Relaxed structures from a DFT study of an adatom of Zr on free-standing monolayer 2H-WS2

They can include metastable forms and reference structures, such as a clean host or a free molecule. Learned potentials proposed many of the starting structures, and made any amorphous part.

A slab (S72W36Zr, charge +2, net moment 2 μB), relaxed in r2SCAN+rVV10:
109
Lattice="19.0199 0 0 -9.5099 16.4717 0 0 0 19" pbc="T T F"
S 0.001 1.834 7.142
S 3.173 1.831 7.118
S 6.339 1.833 7.102
S 9.511 1.833 7.093
S 12.683 1.834 7.102
S 15.849 1.832 7.117
S -1.588 4.571 7.113
S 1.588 4.571 7.113
S 4.757 4.572 7.103
S 7.926 4.575 7.092
S 11.095 4.575 7.092
S 14.263 4.573 7.102
S -3.172 7.318 7.095
S 0 7.314 7.098
S 3.172 7.318 7.095
S 6.342 7.318 7.093
S 9.51 7.319 7.092
S 12.677 7.319 7.093
S -4.758 10.065 7.095
S -1.586 10.065 7.09
S 1.587 10.065 7.09
S 4.758 10.065 7.095
S 7.928 10.064 7.103
S 11.091 10.064 7.103
S -6.345 12.81 7.112
S -3.175 12.814 7.098
S 0.001 12.813 7.09
S 3.177 12.815 7.097
S 6.346 12.81 7.112
S 9.51 12.807 7.117
S -7.921 15.554 7.141
S -4.756 15.561 7.112
S -1.585 15.56 7.094
S 1.587 15.56 7.094
S 4.759 15.562 7.112
S 7.923 15.554 7.141
W 0.001 0 8.692
W 3.189 0.013 8.692
W 6.349 0.003 8.667
W 9.511 0.002 8.657
W 12.674 0.003 8.666
W 15.833 0.014 8.691
W 4.764 2.749 8.677
W 7.929 2.748 8.66
W 11.093 2.748 8.659
W 14.258 2.75 8.677
W 1.607 2.754 8.692
W 17.415 2.754 8.692
W 0 5.491 8.672
W 3.177 5.495 8.668
W 6.345 5.491 8.66
W 9.51 5.489 8.656
W 12.675 5.491 8.66
W 15.843 5.496 8.667
W -1.586 8.236 8.657
W 1.586 8.236 8.657
W 4.757 8.234 8.658
W 7.926 8.23 8.66
W 11.093 8.23 8.66
W 14.262 8.234 8.658
W -3.17 10.98 8.657
W 0 10.981 8.652
W 3.171 10.98 8.656
W 6.339 10.972 8.667
W 9.51 10.97 8.677
W 12.68 10.972 8.667
W -4.754 13.725 8.672
W -1.583 13.727 8.656
W 1.585 13.728 8.656
W 4.756 13.726 8.671
W 7.928 13.703 8.691
W 11.093 13.702 8.691
S 6.356 1.833 10.232
S 9.511 1.831 10.222
S 12.666 1.833 10.231
S 0.001 1.873 10.249
S -1.596 4.601 10.24
S 1.595 4.6 10.24
S 4.766 4.586 10.232
S 7.929 4.577 10.223
S 11.091 4.577 10.223
S 14.254 4.587 10.232
S -3.173 7.329 10.224
S 0 7.33 10.224
S 3.172 7.329 10.224
S 6.341 7.319 10.223
S 9.509 7.314 10.224
S 12.678 7.32 10.223
S 7.92 10.05 10.232
S 11.099 10.05 10.232
S -4.749 10.06 10.224
S -1.583 10.067 10.218
S 1.584 10.067 10.218
S 4.749 10.06 10.224
S -6.323 12.789 10.239
S -3.162 12.807 10.224
S 0.001 12.809 10.218
S 3.163 12.808 10.224
S 6.324 12.79 10.239
S -7.887 15.534 10.248
S 7.889 15.534 10.248
S -4.727 15.552 10.239
S -1.575 15.554 10.223
S 1.578 15.555 10.223
S 4.73 15.553 10.238
S 3.192 1.842 10.255
S 15.83 1.842 10.255
S 9.51 12.786 10.254
Zr 0.001 0 11.91

A slab (S72W36Zr, charge +2, net moment 4 μB), relaxed in r2SCAN+rVV10:
109
Lattice="19.0199 0 0 -9.5099 16.4717 0 0 0 19" pbc="T T F"
S 9.511 1.834 7.046
S 7.927 4.574 7.045
S 11.094 4.573 7.045
S -3.173 7.315 7.049
S 3.174 7.315 7.049
S 6.339 7.319 7.046
S 9.511 7.324 7.045
S 12.682 7.319 7.046
S -4.759 10.07 7.049
S -1.584 10.063 7.047
S 1.585 10.063 7.047
S 4.76 10.07 7.049
S 0 12.817 7.047
S -1.586 15.558 7.05
S 1.587 15.558 7.05
S 0.001 1.806 7.122
S 3.172 1.828 7.073
S 6.334 1.831 7.055
S 12.687 1.831 7.055
S 15.85 1.828 7.073
S -1.581 4.56 7.07
S 1.583 4.56 7.07
S 4.755 4.573 7.056
S 14.266 4.572 7.056
S 0.001 7.312 7.055
S 7.932 10.068 7.055
S 11.089 10.068 7.056
S -6.35 12.818 7.071
S -3.181 12.815 7.054
S 3.182 12.815 7.054
S 6.351 12.818 7.071
S 9.511 12.814 7.071
S -7.948 15.568 7.121
S -4.767 15.565 7.07
S 4.768 15.565 7.07
S 7.949 15.568 7.12
W 6.349 0.001 8.62
W 9.511 0.009 8.61
W 12.672 0.001 8.62
W 7.923 2.744 8.611
W 11.099 2.744 8.611
W 4.762 2.753 8.629
W 14.26 2.753 8.629
W -3.169 5.49 8.62
W 0.001 5.492 8.629
W 3.17 5.49 8.62
W 6.35 5.488 8.611
W 9.511 5.497 8.607
W 12.671 5.488 8.611
W -4.756 8.242 8.61
W -1.592 8.231 8.611
W 1.593 8.231 8.611
W 4.758 8.241 8.61
W 7.921 8.229 8.611
W 11.1 8.229 8.611
W -3.165 10.977 8.611
W 0.001 10.989 8.607
W 3.166 10.977 8.611
W 6.346 10.972 8.62
W 9.51 10.98 8.628
W 12.675 10.972 8.62
W -4.757 13.734 8.629
W -1.591 13.724 8.611
W 1.592 13.724 8.611
W 4.758 13.733 8.629
W 7.937 13.705 8.65
W 11.085 13.705 8.65
W 0 0.002 8.711
W 3.178 0.019 8.65
W 15.843 0.018 8.65
W 1.613 2.742 8.65
W 17.409 2.743 8.65
S 3.195 1.842 10.219
S 6.352 1.833 10.183
S 9.511 1.834 10.173
S 12.67 1.833 10.183
S 15.827 1.842 10.218
S 0.001 1.894 10.247
S -1.593 4.595 10.196
S 1.595 4.594 10.195
S 4.765 4.587 10.182
S 7.932 4.576 10.172
S 11.09 4.576 10.172
S 14.256 4.587 10.182
S -3.175 7.325 10.175
S 0.001 7.33 10.177
S 3.176 7.325 10.175
S 6.34 7.319 10.173
S 9.511 7.319 10.173
S 12.682 7.319 10.173
S -4.751 10.063 10.176
S -1.581 10.065 10.171
S 1.582 10.065 10.171
S 4.752 10.063 10.176
S 7.925 10.051 10.182
S 11.096 10.051 10.182
S -6.326 12.791 10.194
S -3.166 12.806 10.178
S 0.001 12.813 10.171
S 3.167 12.806 10.178
S 6.327 12.79 10.194
S 9.511 12.787 10.219
S -7.871 15.523 10.25
S 7.872 15.524 10.246
S -4.731 15.558 10.195
S -1.576 15.555 10.175
S 1.577 15.555 10.175
S 4.733 15.558 10.195
Zr 19.015 0.002 11.955

A slab (S72W36Zr, net moment 4 μB), relaxed in r2SCAN+rVV10:
109
Lattice="19.0199 0 0 -9.5099 16.4717 0 0 0 19" pbc="T T F"
S 0.001 1.825 7.092
S 3.175 1.831 7.083
S 6.345 1.832 7.081
S 9.515 1.83 7.087
S 12.683 1.824 7.098
S 15.85 1.813 7.109
S -1.588 4.567 7.092
S 1.584 4.575 7.083
S 4.758 4.578 7.082
S 7.928 4.577 7.086
S 11.097 4.575 7.091
S 14.264 4.571 7.093
S -3.175 7.319 7.089
S -0.003 7.319 7.085
S 3.169 7.321 7.084
S 6.344 7.323 7.091
S 9.508 7.324 7.096
S 12.676 7.322 7.093
S -4.765 10.069 7.094
S -1.589 10.065 7.086
S 1.586 10.067 7.089
S 4.756 10.067 7.097
S 7.925 10.066 7.105
S 11.079 10.075 7.109
S -6.347 12.815 7.096
S -3.172 12.811 7.085
S 0.001 12.811 7.087
S 3.174 12.812 7.101
S 6.348 12.815 7.137
S 9.486 12.828 7.143
S 7.929 15.534 7.139
S -7.915 15.561 7.086
S -4.751 15.559 7.085
S -1.58 15.556 7.084
S 1.592 15.557 7.095
S 4.759 15.553 7.11
W 6.346 0.002 8.645
W 1.591 2.748 8.648
W 4.761 2.748 8.644
W 7.928 2.746 8.647
W -0.001 5.489 8.648
W 3.17 5.489 8.645
W 6.341 5.488 8.649
W -1.588 8.234 8.648
W 1.582 8.233 8.648
W -0.004 10.979 8.649
W -1.586 13.726 8.647
W 0.034 0 8.655
W 3.179 0.005 8.651
W 9.51 0 8.651
W -1.582 2.74 8.662
W 11.095 2.745 8.655
W 14.263 2.746 8.661
W -3.171 5.489 8.653
W 9.511 5.488 8.653
W 12.679 5.49 8.654
W 4.751 8.229 8.653
W 7.923 8.233 8.664
W 11.094 8.233 8.66
W 14.263 8.236 8.654
W -3.172 10.981 8.65
W 3.167 10.978 8.661
W 6.335 10.963 8.674
W 9.489 10.974 8.681
W 12.675 10.986 8.664
W -4.751 13.73 8.65
W 1.579 13.725 8.656
W 4.742 13.726 8.681
W 7.901 13.721 8.719
W -7.912 13.756 8.659
W 3.17 16.469 8.667
W 6.33 16.46 8.684
S 0.015 1.84 10.219
S 3.18 1.837 10.21
S 6.343 1.832 10.208
S 9.508 1.83 10.213
S 12.675 1.834 10.223
S 15.846 1.841 10.229
S -1.583 4.577 10.215
S 1.587 4.577 10.21
S 4.755 4.574 10.209
S 7.924 4.572 10.212
S 11.095 4.575 10.217
S 14.265 4.579 10.219
S -3.17 7.321 10.214
S -0.002 7.319 10.21
S 3.164 7.314 10.211
S 6.335 7.311 10.218
S 9.51 7.313 10.222
S 12.682 7.319 10.219
S 4.737 10.045 10.228
S -4.754 10.067 10.217
S -1.588 10.064 10.212
S 1.576 10.06 10.214
S 7.916 10.05 10.248
S 11.098 10.057 10.228
S -6.328 12.819 10.222
S -3.168 12.812 10.212
S -0.008 12.808 10.213
S 3.144 12.803 10.231
S -7.902 15.572 10.235
S -4.744 15.562 10.212
S -1.585 15.556 10.211
S 1.577 15.556 10.221
S 6.245 12.75 10.323
S 9.555 12.803 10.287
S 4.743 15.555 10.251
S 7.945 15.612 10.285
Zr 7.857 13.716 11.919

A slab (S72W36Zr, net moment 2 μB), relaxed in r2SCAN+rVV10:
109
Lattice="19.0199 0 0 -9.5099 16.4717 0 0 0 19" pbc="T T F"
S 3.19 1.841 7.158
S 6.357 1.835 7.175
S 9.527 1.833 7.193
S 12.7 1.83 7.227
S -0.002 1.862 7.188
S -1.597 4.559 7.22
S 1.587 4.595 7.177
S 4.768 4.587 7.175
S 7.941 4.584 7.188
S 11.108 4.577 7.21
S 14.271 4.559 7.231
S -3.177 7.313 7.212
S -0.009 7.318 7.194
S 3.172 7.33 7.182
S 6.352 7.333 7.193
S 9.518 7.33 7.21
S 12.68 7.32 7.219
S -4.764 10.062 7.212
S -1.594 10.06 7.198
S 1.58 10.066 7.192
S 4.755 10.072 7.201
S 7.935 10.082 7.227
S 11.084 10.079 7.231
S -6.36 12.808 7.22
S -3.176 12.804 7.194
S -0.002 12.806 7.192
S 3.174 12.813 7.213
S -7.898 15.538 7.188
S -4.736 15.548 7.177
S -1.576 15.553 7.183
S 1.591 15.553 7.201
S 15.847 1.787 7.269
S 6.345 12.825 7.256
S 9.472 12.829 7.269
S 4.769 15.553 7.256
S 7.92 15.553 7.338
W 0.069 0.04 8.719
W 3.205 0.021 8.729
W 6.352 0.003 8.74
W 7.934 2.749 8.746
W 1.621 2.764 8.729
W 4.77 2.753 8.734
W 3.179 5.499 8.74
W 6.349 5.496 8.746
W 9.508 -0.001 8.753
W 11.098 2.746 8.772
W 14.269 2.739 8.811
W 17.434 2.732 8.791
W -3.169 5.492 8.784
W 0.004 5.491 8.758
W 9.516 5.493 8.765
W 12.683 5.489 8.782
W -4.754 8.235 8.778
W -1.587 8.234 8.765
W 1.582 8.234 8.751
W 4.754 8.234 8.753
W 7.928 8.237 8.772
W 11.096 8.238 8.782
W -6.338 10.98 8.784
W -3.172 10.979 8.765
W -0.006 10.977 8.756
W 3.159 10.974 8.763
W 6.327 10.968 8.784
W 9.507 10.987 8.811
W -4.752 13.729 8.759
W -1.588 13.724 8.751
W 1.574 13.72 8.764
W 4.735 13.714 8.81
W 11.084 13.731 8.791
W 3.153 16.466 8.784
W 7.88 13.713 8.882
W 6.307 16.438 8.883
S 0.05 1.844 10.309
S 3.195 1.844 10.298
S 6.348 1.835 10.301
S 9.503 1.828 10.319
S -1.573 4.581 10.335
S 1.605 4.583 10.306
S 4.764 4.579 10.301
S 7.925 4.575 10.315
S 11.091 4.575 10.336
S -3.165 7.326 10.34
S 0.005 7.319 10.32
S 3.17 7.317 10.311
S 6.336 7.315 10.319
S 9.508 7.316 10.336
S 12.682 7.321 10.343
S 4.734 10.045 10.33
S -4.747 10.067 10.34
S -1.585 10.065 10.325
S 1.574 10.056 10.32
S -6.329 12.818 10.336
S -3.168 12.815 10.32
S -0.013 12.805 10.32
S 3.135 12.79 10.343
S 1.557 15.548 10.33
S -7.887 15.592 10.309
S -4.738 15.569 10.306
S -1.587 15.557 10.311
S 12.663 1.828 10.351
S 15.853 1.838 10.392
S 14.266 4.584 10.354
S 7.915 10.052 10.351
S 11.104 10.061 10.354
S 6.28 12.744 10.386
S 9.519 12.809 10.392
S 4.667 15.537 10.386
S 7.544 15.336 10.725
Zr 9.38 16.396 11.842

A slab (S72W36Zr, charge +1, net moment 3 μB), relaxed in r2SCAN+rVV10:
109
Lattice="19.0199 0 0 -9.5099 16.4717 0 0 0 19" pbc="T T F"
S 0.001 1.809 7.115
S 3.173 1.831 7.074
S 6.339 1.832 7.06
S 9.511 1.831 7.052
S 12.684 1.832 7.061
S 15.85 1.832 7.074
S -1.585 4.566 7.074
S 1.585 4.565 7.074
S 4.756 4.571 7.061
S 7.925 4.574 7.052
S 11.095 4.575 7.052
S 14.264 4.573 7.061
S -3.171 7.318 7.055
S 0 7.313 7.06
S 3.17 7.317 7.056
S 6.34 7.319 7.053
S 9.509 7.319 7.053
S 12.678 7.32 7.053
S -4.759 10.067 7.055
S -1.586 10.066 7.053
S 1.586 10.065 7.053
S 4.757 10.066 7.056
S 7.927 10.065 7.062
S 11.09 10.065 7.061
S -6.349 12.815 7.074
S -3.177 12.815 7.059
S 0.001 12.813 7.053
S 3.178 12.816 7.06
S 6.349 12.815 7.074
S 9.51 12.807 7.075
S -7.942 15.565 7.115
S -4.763 15.561 7.073
S -1.586 15.559 7.055
S 1.589 15.559 7.055
S 4.765 15.562 7.073
S 7.943 15.566 7.115
W 3.182 0.019 8.649
W 6.346 0.003 8.625
W 9.511 0.001 8.616
W 12.676 0.003 8.625
W 15.84 0.02 8.649
W 1.608 2.744 8.649
W 4.762 2.748 8.633
W 7.929 2.747 8.618
W 11.093 2.747 8.618
W 14.26 2.749 8.632
W 17.414 2.746 8.65
W 0 5.489 8.633
W 3.175 5.493 8.626
W 6.343 5.49 8.618
W 9.51 5.489 8.615
W 12.676 5.491 8.618
W 15.844 5.494 8.625
W -1.586 8.236 8.618
W 1.586 8.236 8.618
W 4.756 8.234 8.617
W 7.925 8.23 8.619
W 11.093 8.231 8.619
W 14.263 8.235 8.617
W -3.171 10.981 8.618
W 0 10.981 8.615
W 3.17 10.981 8.618
W 6.34 10.974 8.626
W 9.509 10.972 8.634
W 12.679 10.974 8.626
W -4.757 13.727 8.633
W -1.584 13.727 8.617
W 1.585 13.727 8.618
W 4.757 13.728 8.633
W 11.084 13.706 8.65
W 0 -0.001 8.699
W 7.936 13.707 8.65
S 3.192 1.842 10.218
S 6.353 1.833 10.189
S 9.511 1.831 10.181
S 12.669 1.834 10.188
S 15.83 1.843 10.218
S 0.001 1.892 10.239
S -1.596 4.595 10.198
S 1.595 4.594 10.198
S 4.765 4.583 10.189
S 7.928 4.576 10.181
S 11.092 4.576 10.181
S 14.255 4.584 10.189
S -3.173 7.327 10.183
S 0 7.328 10.184
S 3.172 7.326 10.183
S 6.34 7.319 10.182
S 9.509 7.315 10.181
S 12.678 7.32 10.181
S -4.752 10.061 10.183
S -1.584 10.067 10.179
S 1.584 10.067 10.179
S 4.751 10.06 10.183
S 7.921 10.052 10.19
S 11.097 10.052 10.189
S -6.328 12.792 10.198
S -3.164 12.808 10.184
S 0.001 12.81 10.179
S 3.165 12.808 10.184
S 6.329 12.792 10.198
S 9.51 12.786 10.219
S -7.871 15.525 10.236
S 7.874 15.527 10.235
S -4.732 15.556 10.197
S -1.578 15.556 10.182
S 1.58 15.556 10.183
S 4.735 15.556 10.198
Zr 9.509 16.466 11.948

A slab (S72W36Zr, charge +1, net moment 1 μB), relaxed in r2SCAN+rVV10:
109
Lattice="19.0199 0 0 -9.5099 16.4717 0 0 0 19" pbc="T T F"
S 0.001 1.827 7.114
S 3.172 1.833 7.095
S 6.339 1.833 7.091
S 9.509 1.832 7.085
S 12.68 1.832 7.088
S 15.843 1.834 7.085
S -1.585 4.576 7.093
S 1.587 4.575 7.097
S 4.756 4.574 7.093
S 7.924 4.576 7.086
S 11.094 4.576 7.084
S 14.263 4.575 7.088
S -3.17 7.32 7.086
S 0.002 7.316 7.093
S 3.172 7.319 7.091
S 6.341 7.321 7.089
S 9.509 7.321 7.086
S 12.679 7.321 7.085
S -4.755 10.065 7.087
S -1.584 10.065 7.087
S 1.587 10.065 7.089
S 4.757 10.065 7.091
S 7.927 10.066 7.093
S 11.092 10.066 7.091
S -6.34 12.808 7.094
S -3.171 12.812 7.09
S 0.001 12.811 7.087
S 3.175 12.812 7.092
S 6.341 12.809 7.097
S 9.509 12.809 7.095
S -7.922 15.555 7.113
S -4.752 15.558 7.094
S -1.584 15.557 7.087
S 1.585 15.556 7.086
S 4.754 15.556 7.093
S 7.928 15.558 7.114
W 9.511 0.001 8.649
W 11.093 2.748 8.649
W 9.51 5.491 8.649
W 12.677 5.491 8.649
W -4.755 8.234 8.649
W 3.186 0.011 8.665
W 6.347 0.002 8.654
W 12.675 0.002 8.651
W 15.84 0.022 8.659
W 4.759 2.747 8.661
W 7.927 2.747 8.651
W 14.261 2.747 8.656
W 17.411 2.743 8.66
W 1.598 2.752 8.667
W 0.001 5.487 8.66
W 3.174 5.492 8.658
W 6.343 5.491 8.653
W 15.846 5.494 8.651
W -1.586 8.235 8.651
W 1.586 8.236 8.654
W 4.757 8.235 8.654
W 7.926 8.233 8.653
W 11.094 8.233 8.651
W -6.338 10.975 8.654
W -3.169 10.979 8.65
W 0.001 10.981 8.65
W 3.171 10.98 8.654
W 6.34 10.977 8.658
W 9.51 10.977 8.66
W -4.753 13.726 8.658
W -1.583 13.727 8.65
W 1.585 13.727 8.651
W 4.758 13.727 8.659
W 7.925 13.712 8.666
W 11.095 13.708 8.665
W -9.506 16.469 8.666
S 3.179 1.837 10.233
S 6.349 1.832 10.218
S 9.511 1.831 10.213
S 12.672 1.833 10.215
S 15.838 1.837 10.233
S -0.01 1.852 10.243
S -1.595 4.583 10.218
S 1.591 4.587 10.227
S 4.762 4.58 10.22
S 7.928 4.576 10.215
S 11.093 4.576 10.213
S 14.259 4.581 10.215
S -3.172 7.323 10.214
S -0.001 7.323 10.216
S 3.172 7.324 10.218
S 6.342 7.32 10.217
S 9.511 7.318 10.215
S 12.68 7.319 10.213
S -4.751 10.061 10.214
S -1.584 10.066 10.213
S 1.584 10.067 10.216
S 4.753 10.063 10.218
S 7.924 10.058 10.22
S 11.098 10.058 10.218
S -6.329 12.796 10.222
S -3.165 12.809 10.215
S 0.001 12.811 10.213
S 3.167 12.811 10.216
S 6.333 12.801 10.227
S 9.509 12.801 10.232
S -7.884 15.533 10.23
S -4.736 15.555 10.222
S -1.578 15.556 10.214
S 1.582 15.557 10.214
S 4.743 15.562 10.218
S 7.9 15.554 10.241
Zr -9.503 16.465 11.916

A slab (S72W36Zr, charge +2, net moment 2 μB), relaxed in HSE06:
109
Lattice="18.9535 0 0 -9.4768 16.4142 0 0 0 19" pbc="T T F"
S 0 1.826 7.145
S 3.162 1.825 7.118
S 6.316 1.827 7.103
S 9.477 1.826 7.093
S 12.638 1.826 7.103
S 15.792 1.825 7.118
S -1.582 4.555 7.113
S 1.583 4.555 7.113
S 4.74 4.557 7.103
S 7.898 4.56 7.093
S 11.056 4.56 7.093
S 14.214 4.557 7.103
S -3.161 7.293 7.095
S 0 7.289 7.099
S 3.161 7.293 7.096
S 6.32 7.294 7.094
S 9.477 7.295 7.093
S 12.634 7.294 7.094
S -4.741 10.03 7.095
S -1.581 10.03 7.092
S 1.581 10.03 7.092
S 4.741 10.03 7.095
S 7.901 10.031 7.103
S 11.053 10.031 7.103
S -6.323 12.766 7.113
S -3.164 12.77 7.099
S 0 12.768 7.091
S 3.164 12.77 7.099
S 6.323 12.766 7.113
S 9.477 12.764 7.118
S -7.896 15.501 7.144
S -4.74 15.507 7.113
S -1.58 15.505 7.095
S 1.581 15.505 7.095
S 4.741 15.507 7.113
S 7.896 15.501 7.144
W 0 10.943 8.649
W 0 0 8.693
W 3.178 0.014 8.688
W 6.326 0.003 8.663
W 9.477 0.002 8.653
W 12.628 0.003 8.663
W 15.776 0.014 8.688
W 1.601 2.745 8.688
W 4.746 2.74 8.673
W 7.901 2.739 8.656
W 11.053 2.739 8.656
W 14.208 2.74 8.673
W 17.353 2.745 8.688
W 0 5.473 8.668
W 3.166 5.477 8.663
W 6.322 5.473 8.656
W 9.477 5.471 8.652
W 12.632 5.473 8.656
W 15.789 5.477 8.663
W -1.58 8.208 8.653
W 1.581 8.208 8.653
W 4.741 8.206 8.654
W 7.899 8.203 8.656
W 11.055 8.203 8.656
W 14.213 8.206 8.654
W -3.159 10.941 8.653
W 3.159 10.941 8.653
W 6.317 10.935 8.663
W 9.477 10.934 8.673
W 12.637 10.935 8.663
W -4.737 13.678 8.668
W -1.578 13.679 8.653
W 1.579 13.679 8.653
W 4.738 13.678 8.668
W 7.9 13.655 8.688
W 11.054 13.655 8.687
S 3.182 1.837 10.247
S 6.334 1.827 10.223
S 9.477 1.825 10.214
S 12.62 1.827 10.223
S 15.772 1.837 10.246
S 0 1.869 10.242
S -1.59 4.585 10.231
S 1.591 4.585 10.231
S 4.749 4.571 10.223
S 7.902 4.562 10.214
S 11.052 4.562 10.214
S 14.205 4.571 10.223
S -3.161 7.304 10.216
S 0 7.305 10.216
S 3.162 7.304 10.216
S 6.319 7.295 10.214
S 9.477 7.29 10.214
S 12.635 7.295 10.214
S -4.732 10.024 10.216
S -1.577 10.032 10.21
S 1.578 10.032 10.21
S 4.733 10.024 10.216
S 7.893 10.016 10.223
S 11.061 10.016 10.223
S -6.301 12.745 10.23
S 6.301 12.744 10.231
S 9.477 12.741 10.246
S -3.15 12.762 10.216
S 0 12.764 10.21
S 3.151 12.762 10.216
S -7.857 15.479 10.241
S -4.71 15.499 10.231
S -1.57 15.5 10.215
S 1.571 15.5 10.216
S 4.711 15.499 10.231
S 7.858 15.479 10.241
Zr 0 0 11.909

A slab (S72W36Zr, charge +1, net moment 3 μB), relaxed in HSE06:
109
Lattice="18.9535 0 0 -9.4768 16.4142 0 0 0 19" pbc="T T F"
S 0 1.798 7.13
S 3.161 1.824 7.084
S 6.316 1.826 7.068
S 9.477 1.824 7.06
S 12.638 1.826 7.069
S 15.793 1.824 7.084
S -1.58 4.548 7.082
S 1.58 4.548 7.082
S 4.74 4.556 7.069
S 7.898 4.559 7.06
S 11.056 4.559 7.06
S 14.214 4.556 7.069
S -3.159 7.292 7.063
S 0 7.286 7.067
S 3.16 7.292 7.063
S 6.319 7.294 7.06
S 9.477 7.294 7.06
S 12.635 7.294 7.06
S -4.741 10.031 7.063
S -1.58 10.03 7.06
S 1.581 10.029 7.06
S 4.741 10.031 7.062
S 7.901 10.031 7.068
S 11.053 10.031 7.069
S -6.327 12.771 7.082
S -3.166 12.77 7.067
S 0 12.767 7.06
S 3.166 12.77 7.067
S 6.327 12.771 7.082
S 9.477 12.764 7.084
S -7.919 15.514 7.129
S -4.747 15.508 7.082
S -1.581 15.504 7.062
S 1.582 15.504 7.062
S 4.748 15.508 7.082
S 7.919 15.514 7.129
W 6.324 0.002 8.628
W 9.477 0.001 8.619
W 12.63 0.002 8.628
W 4.746 2.739 8.636
W 7.901 2.738 8.621
W 11.054 2.738 8.621
W 14.209 2.739 8.636
W 0 5.469 8.637
W 3.164 5.474 8.628
W 6.322 5.472 8.621
W 9.477 5.471 8.618
W 12.632 5.472 8.621
W 15.789 5.474 8.628
W -4.74 8.206 8.62
W -1.58 8.206 8.621
W 1.58 8.206 8.62
W 4.74 8.206 8.619
W 7.898 8.203 8.621
W 11.056 8.203 8.621
W -3.159 10.942 8.62
W 0 10.942 8.617
W 3.159 10.942 8.62
W 6.318 10.936 8.628
W 9.477 10.934 8.636
W 12.636 10.936 8.628
W -4.74 13.679 8.636
W -1.579 13.679 8.62
W 1.579 13.679 8.62
W 4.74 13.679 8.636
W 0 -0.001 8.716
W 3.171 0.02 8.655
W 15.783 0.019 8.655
W 1.603 2.735 8.655
W 17.352 2.736 8.655
W 7.908 13.658 8.655
W 11.046 13.658 8.655
S 3.182 1.837 10.218
S 6.332 1.827 10.187
S 9.477 1.824 10.179
S 12.623 1.827 10.187
S 15.772 1.836 10.218
S 0 1.89 10.242
S -1.59 4.58 10.197
S 1.591 4.58 10.197
S 4.749 4.569 10.187
S 7.901 4.561 10.179
S 11.053 4.561 10.179
S 14.205 4.569 10.187
S -3.161 7.301 10.181
S 0 7.302 10.183
S 3.162 7.301 10.181
S 6.319 7.294 10.179
S 9.477 7.291 10.179
S 12.635 7.294 10.18
S -4.734 10.025 10.181
S -1.578 10.031 10.177
S 1.578 10.031 10.177
S 4.734 10.025 10.181
S 7.894 10.017 10.187
S 11.06 10.017 10.187
S -6.305 12.746 10.197
S 6.305 12.746 10.197
S 9.477 12.74 10.218
S -3.152 12.762 10.183
S 0 12.765 10.177
S 3.152 12.762 10.183
S -7.839 15.468 10.24
S -4.715 15.501 10.197
S -1.573 15.501 10.181
S 1.573 15.501 10.181
S 4.715 15.501 10.197
S 7.84 15.469 10.238
Zr 9.473 16.409 11.94

A slab (S72W36Zr, charge +1, net moment 1 μB), relaxed in HSE06:
109
Lattice="18.9535 0 0 -9.4768 16.4142 0 0 0 19" pbc="T T F"
S 0 1.821 7.121
S 3.16 1.827 7.106
S 6.316 1.826 7.102
S 9.475 1.825 7.096
S 12.635 1.826 7.098
S 15.787 1.828 7.093
S -1.579 4.562 7.102
S 1.581 4.561 7.108
S 4.738 4.558 7.105
S 7.896 4.561 7.098
S 11.054 4.561 7.095
S 14.213 4.559 7.098
S -3.159 7.296 7.096
S 0.002 7.291 7.103
S 3.16 7.294 7.103
S 6.318 7.295 7.101
S 9.475 7.296 7.098
S 12.634 7.295 7.096
S -4.738 10.029 7.097
S -1.578 10.03 7.098
S 1.581 10.03 7.1
S 4.74 10.03 7.103
S 7.898 10.032 7.105
S 11.053 10.031 7.102
S -6.316 12.762 7.105
S -3.159 12.767 7.1
S 0.001 12.766 7.098
S 3.163 12.767 7.103
S 6.318 12.765 7.108
S 9.475 12.764 7.106
S -7.89 15.498 7.12
S -4.734 15.503 7.105
S -1.578 15.503 7.097
S 1.579 15.502 7.096
S 4.736 15.501 7.102
S 7.899 15.503 7.121
W 3.175 0.009 8.67
W 6.325 0.001 8.66
W 9.478 0.001 8.655
W 12.631 0.002 8.656
W 15.785 0.022 8.662
W 1.589 2.742 8.672
W 4.741 2.737 8.667
W 7.898 2.737 8.658
W 11.054 2.738 8.655
W 14.212 2.738 8.661
W 17.35 2.733 8.662
W 0.001 5.469 8.665
W 3.161 5.473 8.665
W 6.32 5.472 8.66
W 9.476 5.472 8.656
W 12.633 5.472 8.655
W 15.791 5.475 8.656
W -4.739 8.205 8.655
W -1.58 8.207 8.657
W 1.58 8.207 8.66
W 4.74 8.206 8.661
W 7.898 8.205 8.66
W 11.055 8.205 8.658
W -6.315 10.936 8.66
W -3.158 10.941 8.657
W 0.001 10.942 8.657
W 3.159 10.942 8.66
W 6.317 10.94 8.664
W 9.477 10.94 8.667
W -4.736 13.677 8.663
W -1.577 13.678 8.657
W 1.579 13.679 8.657
W 4.741 13.679 8.665
W 7.896 13.667 8.672
W 11.056 13.66 8.67
W -9.471 16.411 8.666
S -0.015 1.84 10.241
S 3.165 1.83 10.232
S 6.326 1.825 10.22
S 9.478 1.825 10.214
S 12.628 1.826 10.216
S 15.785 1.829 10.231
S -1.59 4.566 10.218
S 1.583 4.571 10.228
S 4.744 4.564 10.222
S 7.9 4.56 10.217
S 11.055 4.56 10.214
S 14.21 4.565 10.216
S -3.161 7.297 10.215
S -0.001 7.298 10.218
S 3.16 7.299 10.22
S 6.319 7.294 10.219
S 9.478 7.292 10.217
S 12.635 7.294 10.214
S -4.734 10.025 10.216
S -1.579 10.031 10.215
S 1.578 10.032 10.218
S 4.736 10.028 10.22
S 7.896 10.024 10.222
S 11.059 10.023 10.22
S -6.306 12.751 10.223
S -3.153 12.763 10.217
S 0.001 12.766 10.215
S 3.156 12.767 10.218
S 6.31 12.758 10.228
S 9.474 12.759 10.232
S -7.859 15.48 10.223
S -4.719 15.5 10.222
S -1.573 15.502 10.216
S 1.577 15.503 10.215
S 4.727 15.508 10.218
S 7.875 15.507 10.24
Zr -9.462 16.404 11.907
